Relaxed crystal structures

LiHoO2 (I41/amd), relaxed in r2SCAN:
{"group": "I4_1/amd", "origin": 1, "cell": {"a": 4.406, "c": 10.314}, "sites": [["Ho", "4a", 0, 0, 0], ["Li", "4b", 0, 0, 0.5], ["O", "8e", 0, 0, 0.2222]]}

Sr3Ho4O9 (R32), relaxed in r2SCAN:
{"group": "R32", "cell": {"a": 5.928, "c": 25.06}, "sites": [["Sr", "3a", 0, 0, 0], ["Sr", "6c", 0, 0, 0.4124], ["Ho", "6c", 0, 0, 0.1551], ["Ho", "6c", 0, 0, 0.2815], ["O", "9d", 0.5894, 0, 0], ["O", "18f", 0.7301, 0.6523, 0.1103]]}

Ba3Ho4O9 (P-6), relaxed in r2SCAN:
{"group": "P-6", "cell": {"a": 6.033, "c": 8.713}, "sites": [["Ba", "1a", 0, 0, 0], ["Ba", "2h", "1/3", "2/3", 0.2307], ["Ho", "2i", "2/3", "1/3", 0.1675], ["Ho", "1f", "2/3", "1/3", 0.5], ["Ho", "1b", 0, 0, 0.5], ["O", "3j", 0.5613, 0.0129, 0], ["O", "6l", 0.7771, 0.6592, 0.3339]]}

Ra3Ho4O9 (R32), relaxed in r2SCAN:
{"group": "R32", "cell": {"a": 6.134, "c": 25.422}, "sites": [["Ra", "3a", 0, 0, 0], ["Ra", "6c", 0, 0, 0.4194], ["Ho", "6c", 0, 0, 0.1571], ["Ho", "6c", 0, 0, 0.2818], ["O", "9d", 0.5355, 0, 0], ["O", "18f", 0.7981, 0.6544, 0.1105]]}

Ho2O3 (R-3c), relaxed in r2SCAN:
{"group": "R-3c", "cell": {"a": 5.738, "c": 14.992}, "sites": [["Ho", "12c", 0, 0, 0.3583], ["O", "18e", 0.293, 0, 0.25]]}

HoGaO3 (Cmcm), relaxed in r2SCAN:
{"group": "Cmcm", "cell": {"a": 3.073, "b": 9.752, "c": 7.134}, "sites": [["Ho", "4c", 0, 0.2549, 0.25], ["Ga", "4a", 0, 0, 0], ["O", "4c", 0, 0.923, 0.25], ["O", "8f", 0, 0.6361, 0.4443]]}

Ba3Ho4O9 (R3), relaxed in PBEsol:
{"group": "R3", "cell": {"a": 6.025, "c": 25.138}, "sites": [["Ba", "3a", 0, 0, 0.005], ["Ba", "3a", 0, 0, 0.4186], ["Ba", "3a", 0, 0, 0.5844], ["Ho", "3a", 0, 0, 0.1581], ["Ho", "3a", 0, 0, 0.2829], ["Ho", "3a", 0, 0, 0.7193], ["Ho", "3a", 0, 0, 0.8447], ["O", "9b", 0.5642, -0.001, 0.0013], ["O", "9b", 0.7675, 0.6539, 0.1112], ["O", "9b", 0.1087, 0.3483, 0.8901]]}

Ho2O3 (C2/m), relaxed in PBEsol:
{"group": "C2/m", "cell": {"a": 13.749, "b": 3.446, "c": 8.499, "beta": 100.07}, "sites": [["Ho", "4i", 0.6351, 0, 0.4867], ["Ho", "4i", 0.6906, 0, 0.1372], ["Ho", "4i", 0.9671, 0, 0.1869], ["O", "4i", 0.1282, 0, 0.2827], ["O", "4i", 0.8252, 0, 0.0299], ["O", "4i", 0.7938, 0, 0.3763], ["O", "4i", 0.4716, 0, 0.3439], ["O", "2b", 0, 0.5, 0]]}
